Relaxed point defects in Sc3Ga5O12 (Ia-3d)

Each is one defect in a periodic cell, named by the atoms that it adds and removes. Nearby atoms may have rearranged, and its site needn't be the most stable one. Unless it was free, the lattice is the bulk crystal's, which may come from another functional.

Mn in place of one Sc atom (Ga20MnO48Sc11, charge +1, atomic moments summing to 2.9 μB), loosely relaxed in r2SCAN:
80
Lattice="5.9749 5.9749 -5.9749 5.9749 5.9749 5.9749 5.9749 -5.9749 -5.9749" pbc="T T T"
O 11.868 0.468 -10.085
Ga 8.957 -2.96 -8.952
Ga 8.974 2.969 -8.956
Ga 14.866 2.978 -8.955
Ga 10.53 -0.032 -8.904
O 13.027 2.503 -8.742
O 9.344 1.171 -8.212
Ga 11.905 3.045 -7.45
O 8.236 3.26 -7.162
O 7.76 -0.284 -6.733
O 11.278 1.801 -6.279
O 6.66 -4.172 -6.216
O 12.64 4.185 -6.222
Ga 8.955 -1.463 -5.994
Sc 8.98 1.479 -5.999
Ga 9.046 4.418 -6.024
Sc 14.906 4.494 -5.998
Ga 11.938 5.986 -5.949
O 6.688 1.802 -5.701
O 10.151 -0.275 -5.299
O 7.783 5.534 -5.256
O 13.754 6.289 -5.263
O 8.278 -2.688 -4.84
O 14.227 2.741 -4.776
O 9.72 3.232 -4.82
Ga 5.883 2.941 -4.54
Sc 11.964 2.967 -4.467
Sc 6.005 -2.887 -4.442
O 6.298 -0.753 -4.189
O 12.209 0.726 -4.142
O 11.628 5.295 -4.125
O 8.654 1.165 -3.712
O 15.241 4.838 -3.668
O 9.017 7.084 -3.722
O 7.14 3.708 -3.417
Mn 7.473 5.582 -3.386
O 13.141 8.202 -3.272
O 4.811 2.306 -3.232
Sc 4.472 0.01 -2.98
Ga 7.457 -0.014 -2.978
Sc 10.448 -0.008 -2.997
Ga 8.981 2.937 -3.005
Ga 10.369 6.031 -3.015
Sc 13.438 5.969 -2.995
O 10.768 2.275 -2.677
O 13.114 3.7 -2.673
O 4.729 -2.154 -2.626
O 9.041 4.845 -2.499
O 8.687 -1.153 -2.262
O 2.688 1.177 -2.269
O 5.88 5.226 -1.858
O 6.254 0.72 -1.808
O 11.555 6.726 -1.815
Ga 11.933 2.994 -1.463
Sc 11.916 8.936 -1.506
Sc 5.963 2.973 -1.447
O 8.261 2.743 -1.177
O 3.728 3.307 -1.181
O 9.61 8.656 -1.185
O 4.133 -0.241 -0.683
O 10.128 0.305 -0.708
O 7.863 6.197 -0.491
O 11.122 4.223 -0.369
Ga 11.913 -0.022 -0.048
Sc 2.981 1.54 -0.024
Ga 8.967 1.522 0.012
Ga 6.025 5.979 -0.009
Ga 11.927 5.984 -0.018
Sc 8.911 4.522 0.088
Ga 8.985 7.486 0.061
O 11.177 10.111 0.243
O 5.211 1.805 0.324
O 6.648 4.119 0.307
O 10.191 6.333 0.826
O 9.785 2.611 1.24
Ga 5.967 2.963 1.527
O 8.624 4.772 2.231
O 4.769 3.648 2.717
Ga 7.461 5.979 2.97
O 6.265 5.249 4.151

Mn in place of one Sc atom (Ga20MnO48Sc11, charge +3, atomic moments summing to 1.1 μB), loosely relaxed in r2SCAN:
80
Lattice="5.9749 5.9749 -5.9749 5.9749 5.9749 5.9749 5.9749 -5.9749 -5.9749" pbc="T T T"
O 11.877 0.571 -10.086
Ga 10.547 -0.009 -8.915
O 13.05 2.614 -8.716
O 9.329 1.158 -8.217
Ga 11.859 3.036 -7.403
O 8.24 3.248 -7.164
O 7.769 -0.31 -6.731
O 6.698 -4.166 -6.267
O 11.277 1.768 -6.264
O 12.602 4.18 -6.195
Ga 8.974 -1.49 -5.998
Sc 8.988 1.457 -5.989
Ga 9.03 4.417 -6.01
Sc 14.911 4.508 -5.957
Ga 11.896 5.98 -5.945
O 6.696 1.794 -5.721
O 10.163 -0.293 -5.314
O 13.725 6.264 -5.253
O 7.84 5.583 -5.21
O 8.337 -2.756 -4.844
O 14.244 2.75 -4.802
O 9.726 3.225 -4.826
Ga 5.885 2.927 -4.556
Sc 5.964 -2.912 -4.527
Sc 11.939 2.951 -4.465
O 6.295 -0.759 -4.192
O 12.211 0.716 -4.12
O 11.52 5.35 -4.13
O 8.656 1.157 -3.739
O 15.283 4.851 -3.701
O 7.131 3.688 -3.424
O 8.768 7.048 -3.396
O 4.809 2.264 -3.265
Mn 7.448 5.572 -3.321
O 13.13 8.2 -3.29
Ga 8.938 -2.892 -2.984
Sc 4.486 0.017 -2.991
Ga 7.453 0 -2.987
Sc 10.466 0.027 -2.96
Ga 8.976 2.916 -3.018
Ga 14.945 3.042 -3.019
Sc 13.413 5.974 -3.011
Ga 14.933 8.918 -2.997
Ga 10.31 6.032 -2.936
O 4.774 -2.24 -2.692
O 10.759 2.257 -2.673
O 13.102 3.735 -2.734
O 9.027 4.79 -2.424
O 2.68 1.213 -2.294
O 8.695 -1.115 -2.246
O 5.993 5.296 -1.915
O 6.249 0.717 -1.805
O 11.566 6.71 -1.812
Sc 5.991 2.93 -1.489
Ga 11.955 2.998 -1.509
Sc 11.962 8.948 -1.52
O 8.222 2.69 -1.197
O 3.75 3.334 -1.236
O 9.642 8.674 -1.188
O 4.116 -0.281 -0.771
O 10.147 0.31 -0.691
O 7.872 6.194 -0.426
O 11.169 4.181 -0.345
Sc 2.968 1.535 -0.18
Ga 11.936 -0.004 -0.039
Ga 8.935 1.489 -0.001
Ga 6.031 5.955 0.035
Ga 11.954 5.965 -0.031
Ga 9.014 7.499 0.046
Sc 8.905 4.46 0.058
O 11.192 10.119 0.244
O 5.139 1.784 0.323
O 6.642 4.098 0.279
O 10.194 6.3 0.781
O 9.737 2.626 1.198
Ga 5.946 2.94 1.499
O 8.666 4.767 2.25
O 4.793 3.655 2.717
Ga 7.48 5.963 2.975
O 6.296 5.249 4.174

Mn in place of one Sc atom (Ga40MnO96Sc23, charge -1, atomic moments summing to 4.8 μB), relaxed in r2SCAN:
160
Lattice="0 0 -11.9497 0 11.9497 0 11.9497 0 0" pbc="T T T"
Ga 0.001 0.013 -11.94
Sc 2.982 1.488 -11.927
Sc 2.986 7.472 -11.943
Ga 8.959 7.471 -11.947
Sc 8.967 10.459 -11.943
O 5.283 1.823 -11.684
O 6.692 4.167 -11.66
O 0.715 7.787 -11.666
O 11.234 10.137 -11.655
O 1.814 11.678 -11.3
O 7.794 0.292 -11.232
O 4.163 5.686 -11.24
O 10.132 6.267 -11.233
O 9.656 2.72 -10.785
O 2.27 3.29 -10.791
O 8.241 8.672 -10.774
O 3.704 9.258 -10.774
Sc 0.008 2.965 -10.451
Ga 5.97 2.988 -10.459
Ga 0.002 8.957 -10.451
Sc 5.971 8.97 -10.453
O 11.593 0.773 -10.173
O 0.287 5.27 -10.138
O 6.267 6.692 -10.14
O 5.686 11.235 -10.137
O 3.347 1.211 -9.739
O 8.664 4.803 -9.684
O 2.707 7.145 -9.68
O 9.252 10.774 -9.679
O 7.144 2.27 -9.254
O 4.806 3.717 -9.253
O 10.759 8.238 -9.261
O 1.175 9.618 -9.235
Ga 4.46 0 -8.962
Sc 7.469 0 -8.963
Ga 10.477 -0.001 -8.962
Ga 2.987 2.977 -8.976
Ga 8.959 2.987 -8.965
Ga 1.496 5.975 -8.963
Sc 4.479 5.975 -8.962
Ga 7.465 5.974 -8.963
Sc 10.454 5.974 -8.963
Ga 8.958 8.962 -8.96
Mn 1.494 11.946 -8.965
Ga 2.987 8.973 -8.949
O 1.174 2.336 -8.692
O 10.758 3.713 -8.663
O 4.806 8.232 -8.672
O 7.144 9.68 -8.671
O 9.252 1.175 -8.248
O 2.708 4.806 -8.245
O 8.665 7.145 -8.243
O 3.349 10.737 -8.185
O 5.686 0.716 -7.787
O 6.267 5.257 -7.785
O 0.286 6.679 -7.788
O 11.587 11.17 -7.748
Ga 0.001 2.993 -7.473
Sc 5.971 2.98 -7.472
Sc 0.006 8.985 -7.474
Ga 5.97 8.961 -7.466
O 3.703 2.692 -7.151
O 8.241 3.277 -7.151
O 2.269 8.659 -7.135
O 9.653 9.227 -7.14
O 10.131 5.682 -6.691
O 4.163 6.264 -6.685
O 7.794 11.658 -6.693
O 1.812 0.271 -6.631
O 11.234 1.811 -6.271
O 0.715 4.163 -6.258
O 6.692 7.783 -6.266
O 5.283 10.127 -6.241
Ga 2.986 1.488 -5.97
Sc 8.967 1.49 -5.983
Sc 2.986 4.478 -5.982
Ga 8.96 4.478 -5.978
Ga 5.976 5.971 -5.975
Ga 11.947 5.976 -5.975
Ga 2.989 7.465 -5.963
Sc 8.962 7.466 -5.976
Sc 2.981 10.461 -5.998
Ga 8.967 10.453 -5.975
Ga 0 11.935 -5.986
Ga 5.979 11.947 -5.975
O 6.697 1.811 -5.685
O 5.258 4.157 -5.686
O 11.222 7.778 -5.676
O 0.719 10.121 -5.671
O 4.178 0.299 -5.251
O 7.787 5.678 -5.255
O 1.811 6.262 -5.251
O 10.131 11.659 -5.245
O 2.273 2.703 -4.8
O 9.679 3.276 -4.805
O 3.715 8.663 -4.791
O 8.246 9.253 -4.796
Sc 0.002 2.98 -4.485
Ga 5.978 2.984 -4.484
Ga 11.948 8.95 -4.478
Sc 5.975 8.963 -4.479
O 0.28 0.718 -4.158
O 11.655 5.257 -4.161
O 5.689 6.688 -4.161
O 6.273 11.229 -4.159
O 8.671 1.177 -3.705
O 3.282 4.801 -3.706
O 9.249 7.148 -3.702
O 2.701 10.774 -3.692
O 4.806 2.27 -3.28
O 7.151 3.707 -3.283
O 1.177 8.238 -3.274
O 10.774 9.672 -3.276
Ga 1.492 0 -2.988
Sc 4.484 0 -2.988
Ga 7.472 0 -2.988
Sc 10.458 0 -2.988
Ga 2.99 2.987 -2.987
Ga 8.962 2.988 -2.991
Sc 1.494 5.975 -2.988
Ga 4.483 5.975 -2.988
Sc 7.469 5.975 -2.988
Ga 10.455 5.975 -2.988
Ga 2.99 8.962 -2.989
Ga 8.962 8.962 -2.984
O 10.774 2.277 -2.699
O 1.177 3.711 -2.701
O 7.151 8.242 -2.692
O 4.806 9.678 -2.696
O 2.701 1.175 -2.283
O 9.249 4.802 -2.274
O 3.283 7.148 -2.27
O 8.671 10.772 -2.27
O 6.273 0.721 -1.817
O 5.689 5.261 -1.814
O 11.655 6.693 -1.814
O 0.28 11.232 -1.819
Sc 5.975 2.986 -1.496
Ga 11.948 3 -1.497
Sc 0.001 8.969 -1.491
Ga 5.978 8.965 -1.491
O 8.246 2.697 -1.179
O 3.716 3.286 -1.185
O 9.679 8.673 -1.171
O 2.273 9.245 -1.176
O 10.132 0.29 -0.73
O 1.811 5.688 -0.724
O 7.787 6.27 -0.721
O 4.18 11.65 -0.726
O 0.717 1.829 -0.303
O 11.222 4.172 -0.3
O 5.259 7.792 -0.289
O 6.697 10.138 -0.29
Ga 5.979 0.002 0
Ga 8.967 1.496 -0.001
Ga 2.99 4.484 -0.013
Sc 8.963 4.483 0.001
Ga 5.976 5.978 -0.001
Ga 11.947 5.974 0
Ga 2.988 10.46 -0.007

Sr in place of one Sc atom (Ga20O48Sc11Sr, charge +1), loosely relaxed in r2SCAN:
80
Lattice="5.9749 5.9749 -5.9749 5.9749 5.9749 5.9749 5.9749 -5.9749 -5.9749" pbc="T T T"
O 11.492 0.815 -10.207
Ga 8.985 -2.957 -8.979
Ga 10.445 -0.023 -8.95
O 13.119 2.536 -8.704
O 9.263 1.189 -8.263
Ga 11.902 3.027 -7.458
O 8.284 3.229 -7.147
O 7.818 -0.255 -6.721
O 6.868 -4.364 -6.264
O 11.256 1.745 -6.336
O 12.62 4.149 -6.223
Ga 8.959 -1.454 -5.97
Ga 6.006 -0.03 -5.991
Sc 8.993 1.472 -6.014
Ga 9.06 4.367 -5.987
Sc 14.871 4.517 -6.008
Ga 17.771 5.965 -5.957
Ga 11.93 5.96 -5.947
O 6.656 1.818 -5.736
O 13.752 6.292 -5.322
O 10.123 -0.283 -5.205
O 7.587 5.032 -4.995
O 8.227 -2.658 -4.83
O 14.27 2.741 -4.815
O 9.856 3.249 -4.796
Ga 5.88 2.977 -4.598
Sc 5.989 -2.951 -4.438
Sc 12.017 2.955 -4.447
O 6.295 -0.693 -4.162
O 12.225 0.721 -4.11
O 11.716 5.273 -4.142
O 7.353 3.97 -3.933
O 9.395 7.221 -3.869
O 8.628 1.253 -3.725
O 15.173 4.823 -3.691
O 4.919 2.409 -3.213
O 13.097 8.218 -3.246
Ga 8.983 -2.926 -3.034
Sc 4.483 -0.054 -3.045
Ga 7.464 0.049 -2.969
Sc 10.458 0.027 -2.962
Ga 9.119 3.006 -2.999
Ga 10.47 5.989 -3.014
Sc 13.445 5.987 -2.978
Sr 7.47 6.155 -2.81
O 4.747 -2.238 -2.699
O 13.138 3.642 -2.673
O 10.828 2.214 -2.62
O 2.8 1.188 -2.367
O 8.69 -1.121 -2.268
O 9.423 4.733 -2.174
O 6.165 0.621 -1.802
O 11.653 6.675 -1.801
O 5.545 5.096 -1.743
Sc 11.92 8.925 -1.518
O 8.072 2.7 -1.378
Ga 12.051 2.875 -1.426
Sc 5.887 2.956 -1.376
O 9.659 8.601 -1.245
O 3.664 3.265 -1.148
O 10.087 0.368 -0.775
O 4.045 -0.222 -0.58
O 7.795 6.234 -0.452
O 11.375 4.077 -0.228
Ga 8.865 1.564 -0.113
Sc 3.078 1.615 -0.035
Sc 8.95 4.525 0.034
Ga 9.012 7.48 0.037
Ga 5.955 5.93 0.06
O 5.301 1.842 0.274
O 6.71 4.133 0.327
O 11.059 10.142 0.258
O 10.193 6.264 0.746
O 9.541 2.761 1.088
Ga 5.98 2.993 1.532
O 8.644 4.803 2.292
O 4.815 3.758 2.702
Ga 8.934 2.974 2.955
Ga 7.476 5.996 3.035
O 6.311 5.239 4.239

Sr in place of one Sc atom (Ga20O48Sc11Sr, atomic moments summing to 0.9 μB), loosely relaxed in r2SCAN:
80
Lattice="5.9749 5.9749 -5.9749 5.9749 5.9749 5.9749 5.9749 -5.9749 -5.9749" pbc="T T T"
O 11.38 0.839 -10.231
Ga 10.374 -0.02 -8.921
Ga 8.967 2.969 -8.916
O 13.111 2.441 -8.71
O 9.224 1.178 -8.179
Ga 11.931 3.036 -7.463
O 8.221 3.289 -7.149
O 7.759 -0.316 -6.715
O 6.677 -4.125 -6.257
O 11.24 1.824 -6.276
O 12.671 4.18 -6.255
Ga 8.964 -1.496 -6.016
Ga 11.906 -0.008 -5.964
Ga 8.97 4.494 -6.004
Sc 14.914 4.481 -5.979
Sc 8.94 1.496 -5.947
O 6.708 1.808 -5.684
O 7.765 5.728 -5.415
O 10.096 -0.279 -5.26
O 13.785 6.262 -5.278
O 8.252 -2.664 -4.813
O 14.188 2.716 -4.802
O 9.665 3.303 -4.801
Sc 6.058 -2.88 -4.475
Ga 5.971 2.957 -4.472
Sc 11.948 2.991 -4.474
O 6.292 -0.704 -4.166
O 12.216 0.703 -4.164
O 11.688 5.273 -4.166
O 9.419 7.249 -3.81
O 8.702 1.173 -3.693
O 15.176 4.79 -3.703
O 4.758 2.273 -3.29
O 13.138 8.226 -3.299
O 7.147 3.513 -3.201
Sc 4.495 0.014 -2.984
Ga 7.491 0.006 -2.987
Sc 10.461 -0.006 -3.002
Ga 8.99 2.978 -2.961
Ga 14.897 2.96 -2.993
Sr 7.454 5.976 -2.998
Ga 10.474 6.001 -3.007
Sc 13.415 5.964 -2.971
O 4.763 -2.206 -2.662
O 10.786 2.255 -2.702
O 13.095 3.696 -2.687
O 8.687 -1.167 -2.265
O 2.695 1.104 -2.344
O 9.414 4.749 -2.21
O 6.272 0.721 -1.833
O 11.655 6.716 -1.803
O 5.492 5.171 -1.739
Sc 5.922 2.978 -1.496
Ga 11.905 3.016 -1.477
Sc 11.954 8.971 -1.495
O 3.64 3.209 -1.182
O 9.681 8.673 -1.172
O 8.324 2.741 -1.085
O 10.147 0.276 -0.775
O 4.182 -0.274 -0.71
O 7.791 6.254 -0.564
O 11.193 4.162 -0.233
Ga 11.946 0.023 -0.089
Sc 8.912 4.565 -0.055
Ga 5.99 0.013 -0.007
Sc 2.996 1.493 0.01
Ga 9 1.462 -0.011
Ga 11.939 5.982 -0.003
Ga 8.984 7.494 0.037
O 5.305 1.824 0.245
O 6.668 4.164 0.274
O 11.257 10.155 0.32
O 10.163 6.305 0.753
O 9.841 2.467 1.297
Ga 5.98 2.978 1.484
O 8.66 4.702 2.166
O 4.823 3.726 2.687
Ga 7.473 5.906 2.915
Ga 3.014 3.015 2.966
O 6.274 5.229 4.119

Sr in place of one Sc atom (Ga40O96Sc23Sr, charge -1), relaxed in r2SCAN:
160
Lattice="0 0 -11.9497 0 11.9497 0 11.9497 0 0" pbc="T T T"
Sc 2.984 7.473 -11.94
Ga 8.954 7.475 -11.945
Sc 8.965 10.464 -11.938
O 5.31 1.837 -11.721
O 6.693 4.177 -11.664
O 0.708 7.787 -11.674
O 11.245 10.153 -11.635
O 1.828 11.714 -11.419
O 4.162 5.692 -11.256
O 7.81 0.3 -11.237
O 10.126 6.269 -11.235
O 9.627 2.759 -10.8
O 2.282 3.293 -10.812
O 8.226 8.669 -10.77
O 3.692 9.277 -10.76
Ga 5.96 2.996 -10.47
Sc 11.926 3.002 -10.467
Ga 11.925 8.927 -10.45
Sc 5.972 8.975 -10.449
O 11.463 0.818 -10.23
O 5.712 11.241 -10.152
O 0.279 5.277 -10.142
O 6.26 6.694 -10.148
O 3.475 1.267 -9.781
O 8.649 4.815 -9.689
O 2.713 7.13 -9.688
O 9.226 10.761 -9.672
O 7.127 2.274 -9.262
O 4.812 3.749 -9.261
O 10.73 8.222 -9.259
O 1.16 9.494 -9.198
Sr 1.494 0 -8.963
Ga 4.508 0 -8.963
Sc 7.469 0 -8.963
Ga 10.429 0.001 -8.963
Ga 3.003 3.013 -8.997
Ga 8.936 3.001 -8.975
Ga 1.491 5.975 -8.962
Sc 4.479 5.975 -8.963
Ga 7.448 5.975 -8.963
Sc 10.436 5.975 -8.963
Ga 8.936 8.95 -8.951
Ga 3.003 8.936 -8.928
O 1.159 2.456 -8.727
O 10.73 3.729 -8.666
O 4.812 8.202 -8.666
O 7.127 9.676 -8.663
O 9.226 1.19 -8.254
O 2.712 4.82 -8.236
O 8.649 7.135 -8.237
O 3.475 10.683 -8.145
O 5.712 0.709 -7.773
O 6.26 5.256 -7.778
O 0.279 6.674 -7.784
O 11.462 11.132 -7.696
Sc 5.972 2.975 -7.476
Ga 11.925 3.023 -7.475
Sc 11.923 8.947 -7.46
Ga 5.96 8.954 -7.456
O 3.693 2.672 -7.166
O 8.225 3.281 -7.155
O 2.283 8.658 -7.113
O 9.627 9.192 -7.126
O 10.126 5.681 -6.69
O 4.162 6.258 -6.67
O 7.811 11.651 -6.689
O 1.828 0.237 -6.508
O 11.245 1.798 -6.291
O 0.708 4.163 -6.252
O 6.693 7.774 -6.262
O 5.31 10.113 -6.204
Sc 8.965 1.487 -5.988
Sc 2.984 4.477 -5.986
Ga 8.955 4.475 -5.981
Ga 5.974 5.966 -5.97
Ga 11.939 5.969 -5.969
Sc 8.945 7.459 -5.969
Sc 3.01 10.446 -5.961
Ga 8.977 10.443 -5.967
Ga 6.001 11.937 -5.962
Ga 3.013 1.488 -5.94
Ga 2.991 7.458 -5.945
Ga 11.934 11.916 -5.95
O 6.712 1.807 -5.682
O 5.251 4.145 -5.694
O 11.217 7.764 -5.668
O 0.707 10.102 -5.67
O 4.208 0.296 -5.235
O 7.782 5.669 -5.249
O 1.804 6.257 -5.247
O 10.126 11.653 -5.215
O 2.28 2.711 -4.8
O 9.686 3.269 -4.818
O 3.722 8.654 -4.776
O 8.245 9.249 -4.787
Sc 0.004 2.977 -4.486
Ga 5.983 2.982 -4.488
Ga 11.947 8.933 -4.471
Sc 5.991 8.957 -4.472
O 11.651 5.251 -4.157
O 5.694 6.687 -4.158
O 0.275 0.727 -4.143
O 6.289 11.224 -4.148
O 8.678 1.185 -3.707
O 3.286 4.807 -3.713
O 9.244 7.146 -3.7
O 2.708 10.771 -3.686
O 4.812 2.273 -3.282
O 7.155 3.714 -3.294
O 1.183 8.234 -3.27
O 10.776 9.657 -3.272
Ga 1.497 0.001 -2.988
Sc 4.502 0 -2.988
Ga 7.49 0 -2.988
Sc 10.458 0 -2.988
Ga 2.999 2.994 -2.995
Ga 8.964 2.993 -2.997
Sc 1.494 5.975 -2.988
Ga 4.486 5.975 -2.988
Sc 7.469 5.975 -2.988
Ga 10.452 5.975 -2.988
Ga 2.999 8.956 -2.981
Ga 8.964 8.958 -2.98
O 10.776 2.293 -2.705
O 1.184 3.716 -2.706
O 7.155 8.237 -2.682
O 4.812 9.678 -2.694
O 2.708 1.179 -2.289
O 9.244 4.805 -2.276
O 3.286 7.144 -2.263
O 8.678 10.765 -2.269
O 6.289 0.726 -1.828
O 5.694 5.263 -1.817
O 11.651 6.7 -1.819
O 0.275 11.224 -1.833
Sc 5.992 2.994 -1.504
Ga 11.947 3.018 -1.505
Sc 0.004 8.973 -1.49
Ga 5.984 8.968 -1.488
O 8.245 2.702 -1.189
O 3.721 3.296 -1.2
O 9.686 8.681 -1.158
O 2.279 9.239 -1.176
O 10.126 0.298 -0.761
O 1.804 5.693 -0.729
O 7.782 6.281 -0.727
O 4.208 11.654 -0.741
O 0.706 1.849 -0.306
O 11.216 4.187 -0.309
O 5.252 7.805 -0.282
O 6.713 10.143 -0.294
Ga 6.002 0.013 -0.014
Ga 11.934 0.034 -0.027
Sc 3.012 1.504 -0.015
Ga 8.977 1.507 -0.009
Ga 2.99 4.492 -0.031
Sc 8.946 4.491 -0.007
Ga 5.974 5.984 -0.006
Ga 11.939 5.982 -0.007
Ga 3.013 10.462 -0.036

Ca in place of one Sc atom (CaGa20O48Sc11, charge +1), loosely relaxed in r2SCAN:
80
Lattice="5.9749 5.9749 -5.9749 5.9749 5.9749 5.9749 5.9749 -5.9749 -5.9749" pbc="T T T"
O 11.555 0.754 -10.143
Ga 8.948 -2.992 -8.939
Ga 10.454 -0.034 -8.925
Ga 9.002 2.98 -8.935
O 13.138 2.345 -8.627
O 9.28 1.18 -8.208
Ga 11.944 3.017 -7.42
O 8.243 3.292 -7.148
O 7.725 -0.321 -6.712
O 6.509 -3.987 -6.199
O 11.228 1.819 -6.245
O 12.72 4.154 -6.231
Ga 8.916 -1.5 -5.963
Ga 11.924 -0.012 -5.967
Sc 8.974 1.511 -5.962
Ga 8.942 4.515 -5.979
Sc 14.948 4.501 -5.959
O 6.715 1.874 -5.654
O 7.776 5.81 -5.429
O 10.11 -0.301 -5.256
O 13.816 6.296 -5.286
O 8.287 -2.747 -4.775
O 14.228 2.679 -4.77
O 9.642 3.321 -4.772
Sc 11.994 2.965 -4.49
O 6.266 -0.878 -4.359
Ga 5.982 3.025 -4.439
Sc 6.062 -3.093 -4.329
O 12.258 0.707 -4.176
O 11.754 5.297 -4.18
O 8.612 1.105 -3.773
O 15.191 4.799 -3.674
O 9.354 7.159 -3.742
O 13.19 8.217 -3.313
O 4.807 2.297 -3.242
O 7.216 3.658 -3.245
Ga 7.436 -0.132 -3.11
Ga 10.596 6.094 -3.055
Sc 10.439 -0.042 -3.012
Ga 8.93 2.837 -2.997
Ca 7.464 5.981 -2.991
Sc 13.494 6.002 -2.996
Ga 9.007 8.945 -2.965
Sc 4.457 0.011 -2.935
O 10.731 2.142 -2.767
O 13.078 3.664 -2.694
O 4.807 -2.236 -2.647
O 8.686 -1.192 -2.308
O 2.697 1.161 -2.24
O 9.742 4.646 -2.151
O 6.263 0.598 -1.916
O 11.687 6.799 -1.795
O 5.586 5.165 -1.736
Ga 11.847 2.939 -1.584
Sc 5.976 3.038 -1.487
Sc 11.983 9.035 -1.471
O 8.239 2.733 -1.154
O 3.658 3.262 -1.154
O 9.688 8.677 -1.143
O 10.639 4.322 -0.983
O 4.207 -0.301 -0.697
O 10.127 0.295 -0.74
O 7.822 6.21 -0.632
Ga 6.042 -0.004 -0.043
Ga 11.909 0.05 0.009
Sc 3.077 1.501 -0.001
Ga 9.022 1.541 0.007
Ga 11.945 6.128 -0.002
Ga 8.98 7.463 0.026
O 5.32 1.805 0.229
Sc 8.777 4.498 0.221
O 6.672 4.159 0.348
O 11.24 10.168 0.33
O 10.165 6.255 0.768
O 9.772 2.791 1.149
Ga 5.987 2.933 1.507
O 8.641 4.793 2.321
O 4.844 3.668 2.72
Ga 7.444 5.99 3.016
O 6.228 5.284 4.17

Ca in place of one Sc atom (CaGa20O48Sc11, atomic moments summing to 0.9 μB), loosely relaxed in r2SCAN:
80
Lattice="5.9749 5.9749 -5.9749 5.9749 5.9749 5.9749 5.9749 -5.9749 -5.9749" pbc="T T T"
O 11.553 0.76 -10.164
Ga 8.953 -2.989 -8.952
Ga 8.98 2.988 -8.959
Ga 10.454 -0.019 -8.937
O 13.123 2.368 -8.666
O 9.265 1.184 -8.229
Ga 11.935 3.014 -7.443
O 8.233 3.285 -7.156
O 7.764 -0.307 -6.719
O 11.226 1.816 -6.261
O 6.609 -4.066 -6.223
O 12.689 4.159 -6.242
Ga 8.944 -1.498 -5.982
Ga 11.931 -0.014 -5.966
Sc 8.962 1.496 -5.971
Ga 8.951 4.496 -5.988
Sc 14.94 4.488 -5.967
O 6.715 1.823 -5.668
O 7.782 5.758 -5.396
O 13.784 6.276 -5.268
O 10.116 -0.297 -5.249
O 8.27 -2.715 -4.792
O 14.22 2.704 -4.786
O 9.66 3.301 -4.788
Ga 5.988 2.987 -4.462
Sc 11.97 2.984 -4.482
Sc 6.039 -3.065 -4.383
O 6.274 -0.826 -4.276
O 12.232 0.72 -4.165
O 11.697 5.27 -4.164
O 9.366 7.185 -3.759
O 8.652 1.139 -3.734
O 15.206 4.803 -3.693
O 4.801 2.296 -3.257
O 7.191 3.635 -3.25
O 13.163 8.226 -3.309
Ga 7.454 -0.075 -3.064
Sc 4.468 0.006 -2.979
Sc 10.449 -0.015 -2.996
Ga 8.959 2.915 -2.976
Ca 7.462 5.985 -2.993
Ga 10.51 6.014 -3
Sc 13.464 5.998 -3.003
Ga 8.998 8.955 -2.987
O 4.788 -2.239 -2.663
O 10.757 2.211 -2.712
O 13.104 3.681 -2.707
O 8.688 -1.181 -2.295
O 2.698 1.158 -2.272
O 9.482 4.716 -2.156
O 6.258 0.633 -1.884
O 11.67 6.772 -1.814
O 5.573 5.171 -1.741
Sc 5.977 3.019 -1.498
Ga 11.91 2.978 -1.531
Sc 11.969 8.993 -1.49
O 8.236 2.694 -1.152
O 3.66 3.247 -1.163
O 9.673 8.675 -1.161
O 4.188 -0.297 -0.705
O 10.127 0.284 -0.724
O 11.049 4.303 -0.565
O 7.8 6.238 -0.617
Ga 6.002 -0.004 -0.025
Ga 11.928 0.026 0.002
Sc 3.037 1.49 0.002
Ga 8.998 1.512 0.021
Ga 11.936 6.032 -0.023
Ga 8.97 7.474 0.028
Sc 8.874 4.494 0.08
O 5.309 1.813 0.232
O 6.692 4.158 0.32
O 11.249 10.139 0.308
O 10.161 6.302 0.775
O 9.731 2.754 1.159
Ga 5.983 2.954 1.491
O 8.65 4.796 2.278
O 4.836 3.692 2.705
Ga 7.451 5.977 2.989
O 6.24 5.278 4.161
